Relaxed point defects in Ba4Sn3O10 (Cmce)

Each is one defect in a periodic cell, named by the atoms that it adds and removes. Nearby atoms may have rearranged, and its site needn't be the most stable one. Unless it was free, the lattice is the bulk crystal's, which may come from another functional.

I in place of one O atom (Ba24IO59Sn18, charge +1), loosely relaxed in r2SCAN:
102
Lattice="-8.9747 -6.7122 0 8.9747 -6.7122 0 0 0 13.8413" pbc="T T T"
O 1.636 -8.071 0.423
O 4.398 -8.112 0.447
O -4.406 -8.143 0.515
O -1.689 -8.148 0.47
O -1.342 -1.606 0.5
O 1.388 -1.551 0.512
Ba -0.034 -10.103 0.948
Ba -3.058 -3.515 1.551
Ba 3.034 -3.529 1.588
O 2.981 -10.382 1.779
Ba -0.021 -6.221 1.781
O -0.02 -13.159 2.022
O -3.036 -6.246 2.005
O 3.072 -6.243 1.971
Ba 6.067 -6.246 1.99
Sn -3.015 -8.468 2.135
Sn 2.985 -8.444 2.083
Ba -6.072 -6.223 2.059
Sn 0.013 -1.877 2.147
O -3.017 -10.434 2.205
O 0.089 -3.828 2.305
O 4.498 -8.263 3.39
O -1.516 -8.114 3.433
O 1.489 -8.012 3.357
O -4.479 -8.196 3.481
O -1.479 -1.755 3.532
O 1.479 -1.65 3.543
I 0.217 -10.834 4.134
Sn 0.016 -8.197 4.677
O 3.162 -3.807 4.67
Sn -5.938 -8.566 4.809
Sn 5.914 -8.563 4.779
O -3.216 -3.806 4.795
O 6.054 -6.375 4.9
Ba 3.037 -6.285 4.91
O -6.019 -6.41 4.995
Ba -3.053 -6.293 4.994
O -0.026 -6.167 4.959
Ba -0.011 -0.177 5.233
Ba -0.006 -3.647 5.312
Ba -3.079 -10.272 5.399
Ba 3.137 -10.239 5.843
O -1.31 -8.217 6.336
O 1.366 -8.142 6.311
O 4.558 -8.116 6.4
O -4.58 -8.264 6.475
O 1.703 -1.685 6.521
O -1.741 -1.647 6.492
Sn 5.977 -6.732 6.935
Sn -5.97 -6.819 7.01
Sn 0.006 -6.723 7
O -1.589 -11.991 7.425
O 4.661 -5.189 7.417
O 1.607 -12.062 7.477
O -4.596 -5.34 7.49
O -1.368 -5.254 7.493
O 1.354 -5.218 7.479
Ba -0.007 -9.923 8.441
Ba 3.003 -3.196 8.549
Ba -2.962 -3.165 8.568
O 3.001 -9.69 8.699
Ba -2.989 -7.136 8.943
Ba 3.013 -7.132 8.907
O 0.035 -7.208 8.978
O 5.974 -7.114 8.962
Ba -0.002 -0.431 9.007
O -2.851 -9.645 9.137
O -6.005 -7.135 9.057
Sn -5.987 -4.916 9.079
Sn -0.004 -4.869 9.081
Sn 6.013 -4.898 9.05
O -0.069 -2.915 9.236
O 4.489 -5.108 10.33
O -1.471 -11.864 10.379
O 1.481 -11.631 10.392
O -1.488 -5.23 10.384
O 1.498 -5.163 10.363
O -4.512 -5.036 10.406
O 3.008 -2.886 11.474
O -2.902 -2.908 11.55
Sn -0.01 -11.651 11.722
Sn -2.975 -4.87 11.692
Sn 2.999 -4.845 11.66
O -3.057 -7.09 11.802
Ba 0.026 -7.123 11.843
O 3.029 -7.083 11.771
O 0.044 -0.423 11.78
Ba -5.97 -7.129 11.914
Ba 5.958 -7.126 11.879
O -0.095 -9.691 11.984
Ba -3.02 -9.84 12.216
Ba -0.008 -3.169 12.25
Ba 3.025 -9.9 12.509
O -1.385 -12.053 13.332
O 1.359 -12.01 13.329
O -1.62 -5.225 13.31
O 1.647 -5.163 13.282
O -4.338 -5.143 13.307
O 4.371 -5.12 13.261
Sn -3.045 -6.668 13.831
Sn 3.045 -6.627 13.791
Sn 0.004 -0.093 13.838

I in place of one O atom (Ba24IO59Sn18, charge -1), loosely relaxed in r2SCAN:
102
Lattice="-8.9747 -6.7122 0 8.9747 -6.7122 0 0 0 13.8413" pbc="T T T"
Sn 2.993 -6.604 0.013
O -1.334 -1.702 0.403
O -4.309 -8.234 0.462
O -1.584 -8.068 0.505
O 1.613 -8.078 0.5
O 4.431 -7.983 0.452
O 1.39 -1.544 0.466
Ba -0.208 -10.173 0.918
O 3.32 -10.322 1.401
Ba -3.031 -3.507 1.456
Ba 2.99 -3.549 1.624
Ba -5.922 -6.322 1.756
O -0.209 -13.204 1.918
O -2.849 -10.47 2.008
O -3.091 -6.277 2.003
Ba 6.005 -6.28 1.984
O 3.039 -6.224 2.03
Sn -2.989 -8.508 2.136
Sn 2.978 -8.504 2.113
Ba -0.004 -6.306 2.058
Sn 0.003 -1.873 2.127
O 0.149 -3.819 2.318
O -4.506 -8.422 3.448
O 4.52 -8.344 3.403
O 1.481 -1.458 3.449
I 1.376 -11.08 3.538
O -1.569 -8.182 3.484
O 1.548 -8.041 3.464
O -1.487 -1.753 3.512
O 2.868 -3.8 4.663
Sn 0.004 -8.658 4.781
Sn -6.022 -8.553 4.779
Sn 5.945 -8.546 4.795
O 6.055 -6.312 4.868
O -5.843 -6.465 5.008
Ba -3.026 -6.316 5.031
O -0.041 -6.338 4.972
Ba 2.92 -6.3 4.976
O -3.116 -3.782 5.015
Ba -0.079 -13.305 5.088
Ba -0.024 -3.649 5.382
Ba -3.034 -10.137 5.516
Ba 3.172 -10.138 6.026
O 4.591 -8.05 6.404
O 1.554 -1.546 6.448
O -4.708 -8.39 6.521
O -1.691 -1.517 6.476
O 1.475 -8.07 6.712
O -1.602 -8.041 6.758
Sn 5.98 -6.653 6.908
Sn -6 -6.821 6.996
Sn -0.047 -6.745 6.981
O -1.624 -11.87 7.387
O 4.636 -5.15 7.432
O 1.625 -11.986 7.461
O -4.594 -5.382 7.521
O -1.356 -5.15 7.485
O 1.335 -5.184 7.473
Ba -0.045 -9.829 8.459
Ba -2.931 -3.148 8.533
Ba 2.948 -3.187 8.551
O 3.164 -9.691 8.814
Ba -2.955 -7.138 8.929
Ba 2.954 -7.128 8.888
O 6.004 -7.07 8.931
Ba -0.025 -0.416 8.909
O -6.101 -7.149 9.033
O -0.016 -7.073 9.069
Sn -5.977 -4.927 9.09
Sn -0.009 -4.87 9.072
Sn 5.977 -4.884 9.072
O -0.026 -2.895 9.226
O -2.975 -9.643 9.26
O -1.438 -11.842 10.307
O 1.487 -11.607 10.385
O -4.526 -5.214 10.409
O 4.488 -5.185 10.376
O -1.509 -5.058 10.407
O 1.481 -5.106 10.397
O 3.055 -2.898 11.469
O -3.146 -2.922 11.608
Sn -0.019 -11.652 11.686
Sn -3.028 -4.887 11.689
Sn 2.987 -4.858 11.685
O 0.039 -0.447 11.714
Ba -5.992 -7.144 11.838
O -2.935 -7.119 11.799
O 2.957 -7.072 11.825
Ba 0.011 -7.099 11.893
Ba 5.888 -7.138 11.88
O -0.119 -9.689 11.966
Ba -3.065 -9.846 12.202
Ba -0.016 -3.197 12.211
Ba 3.031 -9.882 12.569
O -1.43 -12.094 13.235
O 1.318 -12.042 13.304
O -4.39 -5.295 13.272
O -1.673 -5.151 13.315
O 1.62 -5.129 13.311
O 4.332 -5.102 13.292
Sn -2.978 -6.694 13.821
Sn -0.044 -0.139 13.766

I in place of one O atom (Ba24IO59Sn18, atomic moments summing to 0.8 μB), relaxed in r2SCAN:
102
Lattice="-8.9747 -6.7122 0 8.9747 -6.7122 0 0 0 13.8413" pbc="T T T"
O 4.403 -8.048 0.449
O -1.344 -1.669 0.449
O -4.378 -8.168 0.496
O -1.664 -8.118 0.479
O 1.611 -8.06 0.451
O 1.39 -1.561 0.499
Ba -0.141 -10.113 0.878
Ba -3.064 -3.507 1.511
O 3.14 -10.35 1.59
Ba 3.024 -3.533 1.605
Ba -0.029 -6.267 1.921
O -0.109 -13.203 1.959
Ba -6.019 -6.251 1.955
O -3.039 -6.253 2.012
Ba 6.044 -6.269 1.976
O 3.052 -6.226 1.993
Sn -3.017 -8.485 2.133
Sn 2.967 -8.454 2.1
Sn 0.002 -1.886 2.141
O -2.989 -10.455 2.164
O 0.101 -3.835 2.338
O 4.495 -8.286 3.399
O -4.516 -8.242 3.443
O 1.51 -7.987 3.412
O -1.567 -8.197 3.483
O -1.498 -1.745 3.516
O 1.456 -1.589 3.532
I 0.873 -10.985 3.77
O 3.118 -3.809 4.634
Sn -5.968 -8.568 4.797
Sn 5.919 -8.554 4.782
Sn 0.008 -8.416 4.763
Ba 2.981 -6.288 4.935
O 6.065 -6.343 4.885
O -3.168 -3.8 4.87
O -5.947 -6.437 5.006
Ba -3.049 -6.316 5.002
O -0.046 -6.271 4.958
Ba -0.044 -0.071 5.214
Ba -3.031 -10.238 5.341
Ba -0.041 -3.656 5.325
Ba 3.187 -10.198 5.96
O 4.563 -8.069 6.397
O -4.614 -8.326 6.483
O 1.411 -8.108 6.514
O 1.654 -1.653 6.498
O -1.738 -1.606 6.49
O -1.456 -8.112 6.585
Sn 5.978 -6.693 6.921
Sn -5.971 -6.831 7.004
Sn -0.019 -6.706 6.995
O -1.592 -11.935 7.404
O 4.665 -5.156 7.418
O 1.624 -12.039 7.47
O -4.587 -5.362 7.514
O -1.357 -5.177 7.489
O 1.347 -5.181 7.469
Ba -0.018 -9.865 8.468
Ba 2.995 -3.193 8.539
Ba -2.946 -3.151 8.58
O 3.054 -9.693 8.772
Ba -2.959 -7.141 8.909
Ba 2.986 -7.124 8.891
O 5.985 -7.095 8.941
O -6.029 -7.155 9.043
O 0.026 -7.112 9.025
Ba -0.005 -0.422 8.974
Sn -5.984 -4.931 9.087
Sn -0.005 -4.857 9.083
Sn 6.005 -4.886 9.052
O -2.877 -9.641 9.247
O -0.072 -2.898 9.263
O 4.486 -5.149 10.335
O -1.469 -11.885 10.358
O 1.468 -11.677 10.373
O -1.508 -5.162 10.389
O -4.534 -5.115 10.426
O 1.495 -5.115 10.38
O 3.069 -2.884 11.462
O -3.008 -2.913 11.57
Sn -0.016 -11.658 11.701
Sn -3.001 -4.88 11.694
Sn 3.001 -4.843 11.668
O -3.012 -7.098 11.806
O 2.989 -7.071 11.794
O 0.038 -0.447 11.755
O -0.093 -9.689 11.93
Ba -5.976 -7.133 11.894
Ba 0.02 -7.101 11.865
Ba 5.921 -7.125 11.876
Ba -3.048 -9.83 12.17
Ba -0.023 -3.185 12.237
Ba 3.029 -9.891 12.559
O -1.406 -12.073 13.283
O 1.334 -12.026 13.313
O -4.363 -5.196 13.304
O -1.642 -5.196 13.315
O 1.64 -5.131 13.291
O 4.36 -5.112 13.269
Sn -3.028 -6.671 13.833
Sn 3.017 -6.606 13.817
Sn -0.019 -0.128 13.802

I in place of one O atom (Ba24IO59Sn18, charge -3), loosely relaxed in r2SCAN:
102
Lattice="-8.9747 -6.7122 0 8.9747 -6.7122 0 0 0 13.8413" pbc="T T T"
Sn -2.97 -6.722 0.047
Sn 2.956 -6.757 0.138
O 1.386 -8.028 0.184
O 4.494 -8.085 0.253
O -1.316 -1.471 0.445
O 1.402 -1.484 0.378
O -1.693 -8.277 0.6
O -4.398 -8.075 0.569
Ba -0.134 -10.27 1.229
Ba 2.991 -3.49 1.479
Ba 0.059 -6.115 1.732
Ba -2.564 -3.633 1.737
O 0.15 -13 1.867
Sn 3.454 -9.533 1.877
Ba 5.941 -6.219 1.936
Ba -5.942 -6.278 2.026
O 2.923 -6.011 2.014
O -2.813 -6.329 2.073
Sn 0.071 -1.695 2.08
O -3.417 -10.417 2.197
O 0.047 -3.662 2.169
Sn -3.014 -8.498 2.268
O 4.749 -8.378 3.066
O -5.076 -4.275 3.241
O -1.403 -1.386 3.417
I 1.494 -8.362 3.46
O -4.581 -8.101 3.502
O 1.495 -1.452 3.461
O -0.91 -10.988 3.68
O -1.761 -8.379 3.858
Sn 6.007 -8.499 4.652
O -2.564 -3.705 4.72
Sn -6.054 -8.408 4.84
O 5.804 -6.329 4.848
O 2.945 -3.663 4.752
Ba -0.04 -12.991 4.895
O 0.068 -6.012 4.908
Sn -0.464 -9.534 5.046
Ba -2.951 -6.218 4.984
O -6.134 -6.29 5.053
Ba -3.417 -10.346 5.184
Ba 2.931 -6.118 5.188
Ba 0.001 -3.491 5.44
Ba 3.126 -10.27 5.691
O 4.687 -8.278 6.322
O -1.584 -1.363 6.35
O -4.666 -8.184 6.475
O 1.59 -1.487 6.544
O -1.502 -8.084 6.668
O 1.606 -8.029 6.736
Sn 0.036 -6.757 6.784
Sn 5.963 -6.722 6.874
Sn -6.014 -6.722 7.04
O -1.699 -11.886 7.373
O -1.354 -5.196 7.442
O 4.562 -5.243 7.405
O 1.659 -11.865 7.537
O -4.594 -5.243 7.528
O 1.373 -5.128 7.452
Ba -0.03 -9.756 8.498
Ba -2.921 -3.14 8.577
Ba 2.96 -3.149 8.614
Ba -2.912 -7.13 8.84
Ba -0.028 -0.394 8.841
Ba 2.932 -7.1 8.909
O 5.961 -7.118 8.894
O 0.019 -7.057 8.971
Sn -0.005 -4.916 9.016
Sn 5.956 -4.893 9.02
O -6.021 -7.105 9.053
Sn -5.943 -4.858 9.137
O -3.044 -9.641 9.218
O 3.179 -9.61 9.232
O -0.083 -2.916 9.176
O -1.482 -11.907 10.28
O 1.496 -11.738 10.381
O -1.502 -5.14 10.39
O 4.493 -5.14 10.372
O 1.496 -5.015 10.381
O -4.5 -5.195 10.481
O -0.188 -9.61 11.531
O -2.938 -2.928 11.543
Sn -0.04 -11.57 11.625
O 3.074 -2.916 11.588
Sn -2.964 -4.892 11.743
Sn 2.997 -4.916 11.747
O 0.036 -0.393 11.709
O 2.971 -7.057 11.79
Ba -5.955 -7.106 11.921
O -2.966 -7.117 11.868
Ba 0.058 -7.1 11.852
Ba 5.904 -7.129 11.924
Ba -3.063 -9.853 12.185
Ba 0.032 -3.148 12.151
Ba 3.021 -9.756 12.264
O -1.389 -11.953 13.234
O 1.333 -11.865 13.225
O 4.345 -5.197 13.321
O 1.617 -5.129 13.311
O -4.283 -5.173 13.389
O -1.569 -5.241 13.358
Sn -8.946 -6.721 13.721

I in place of one O atom (Ba24IO59Sn18, charge -2, atomic moments summing to 0.8 μB), loosely relaxed in r2SCAN:
102
Lattice="-8.9747 -6.7122 0 8.9747 -6.7122 0 0 0 13.8413" pbc="T T T"
Sn -2.979 -6.697 0.017
O 1.423 -8.104 0.124
Sn 2.952 -6.799 0.142
O 4.54 -8.02 0.243
O -1.201 -1.539 0.44
O -4.326 -8.17 0.45
O 1.498 -1.407 0.457
O -1.594 -8.07 0.629
Ba -0.247 -10.193 0.771
Ba 3.029 -3.516 1.424
Sn 3.758 -9.636 1.85
Ba 5.99 -6.293 1.809
Ba 0.145 -6.195 1.801
Ba -2.336 -3.728 1.756
O 0.12 -12.914 1.877
O -2.897 -10.45 1.909
O 2.858 -6.066 2.04
O -2.963 -6.33 2.062
Ba -5.947 -6.219 2.076
Sn 0.142 -1.659 2.124
Sn -3.051 -8.508 2.189
O 0.245 -3.652 2.171
O 4.731 -8.3 3.117
I 1.464 -8.933 3.173
O -4.784 -8.323 3.226
O -4.973 -4.283 3.426
O -1.405 -1.322 3.353
O 1.414 -1.413 3.613
O -2.13 -8.379 3.948
O -2.339 -3.707 4.542
Sn 6.065 -8.536 4.613
Ba 3.03 -6.321 4.726
O 2.987 -3.796 4.747
Sn -6.01 -8.539 4.807
O 5.886 -6.311 4.858
O -0.012 -6.197 4.894
Ba -3.22 -6.039 4.896
Ba -0.049 -12.921 5.006
Sn -0.434 -8.523 5.026
O -6.036 -6.399 5.034
Ba 0.088 -3.505 5.389
O -0.428 -10.446 5.57
Ba -3.181 -10.328 5.599
Ba 2.926 -10.255 5.791
O 4.664 -8.346 6.206
O -1.601 -1.434 6.348
O -4.667 -8.287 6.469
O 1.35 -8.067 6.543
O 1.588 -1.557 6.541
O -1.508 -7.928 6.675
Sn 5.898 -6.818 6.868
Sn 0.037 -6.547 6.927
Sn -6.016 -6.823 7.026
O -1.743 -12.047 7.445
O 4.51 -5.351 7.423
O 1.616 -12.003 7.48
O -4.603 -5.35 7.488
O -1.345 -5.072 7.483
O 1.364 -5.069 7.525
Ba -0.133 -9.912 8.252
Ba -3.001 -3.169 8.586
Ba 2.967 -3.185 8.632
O 3.204 -9.666 8.802
Ba -0.062 -0.449 8.831
O 5.854 -7.219 8.906
Ba -2.93 -7.15 8.865
Ba 2.896 -7.13 8.894
O -3.055 -9.717 8.998
O 0.01 -7.032 8.976
Sn 5.9 -4.991 9.024
O -6.068 -7.117 9.078
Sn -5.994 -4.896 9.079
Sn -0.034 -4.844 9.115
O -0.062 -2.883 9.346
O 1.377 -11.397 10.244
O -1.547 -11.973 10.286
O -1.583 -5.157 10.36
O 1.45 -5.082 10.438
O 4.443 -5.116 10.378
O -4.599 -5.145 10.482
O -3.035 -2.941 11.522
Sn -0.076 -11.625 11.573
O 3.007 -2.962 11.634
Sn -3.014 -4.899 11.719
O 0.151 -0.397 11.677
O -2.968 -7.124 11.823
O 2.978 -7.095 11.765
Sn 2.959 -4.963 11.769
O -0.412 -9.696 11.871
Ba -5.938 -7.151 11.936
Ba 0.013 -7.152 11.856
Ba 5.877 -7.163 11.878
Ba -3.137 -9.89 12.226
Ba 0.044 -3.154 12.193
Ba 3.066 -9.802 12.298
O -1.423 -12.124 13.184
O 1.348 -11.872 13.151
O -4.338 -5.24 13.323
O -1.596 -5.206 13.332
O 1.589 -5.212 13.34
O 4.307 -5.207 13.343
Sn -8.894 -6.729 13.721
